Relaxed point defects in Hf3C2N (P-3m1)

Each is one defect in a periodic cell, named by the atoms that it adds and removes. Nearby atoms may have rearranged, and its site needn't be the most stable one. Unless it was free, the lattice is the bulk crystal's, which may come from another functional.

One Hf vacancy (C18Hf26N9), relaxed in r2SCAN:
53
Lattice="9.773 0 0 -4.8865 8.4636 0 4.8865 2.8212 7.9797" pbc="T T T"
Hf 9.773 0.028 0.053
Hf 1.604 2.807 0.053
Hf 8.169 2.807 0.053
C 1.7 0.899 1.319
C 8.073 0.899 1.319
C 0 3.844 1.319
C 4.886 0.942 1.367
C 3.251 3.758 1.378
C 6.522 3.758 1.378
C -1.63 6.582 1.367
C 1.63 6.582 1.367
C 4.886 6.591 1.378
Hf 3.202 1.874 2.624
Hf 6.571 1.874 2.624
Hf 1.595 4.657 2.624
Hf 4.886 4.702 2.65
Hf 8.178 4.657 2.624
Hf 0 7.523 2.609
Hf 3.279 7.575 2.624
Hf 6.494 7.575 2.624
N 4.886 2.833 4.008
N 0 5.627 3.977
N 3.268 5.637 4.008
N 6.505 5.637 4.008
N -1.642 8.471 3.977
N 1.642 8.471 3.977
N 1.731 2.88 4.069
N 8.042 2.88 4.069
N 4.886 8.346 4.069
Hf 9.773 3.73 5.273
Hf 3.285 9.42 5.273
Hf 6.488 9.42 5.273
Hf 3.26 3.763 5.363
Hf 6.513 3.763 5.363
Hf 1.644 6.574 5.357
Hf 4.886 6.58 5.363
Hf 8.129 6.574 5.357
Hf 0 9.422 5.357
C 8.153 4.707 6.609
C 11.393 4.707 6.609
C 3.249 7.528 6.609
C 6.524 7.528 6.609
C 9.773 7.523 6.607
C 1.629 10.335 6.609
C 4.886 10.344 6.57
C 8.144 10.335 6.609
C 4.886 4.702 6.67
Hf 8.148 2.819 7.965
Hf 11.398 2.819 7.965
Hf 9.773 5.633 7.976
Hf 1.637 8.468 7.976
Hf 4.886 8.468 7.965
Hf 8.136 8.468 7.976
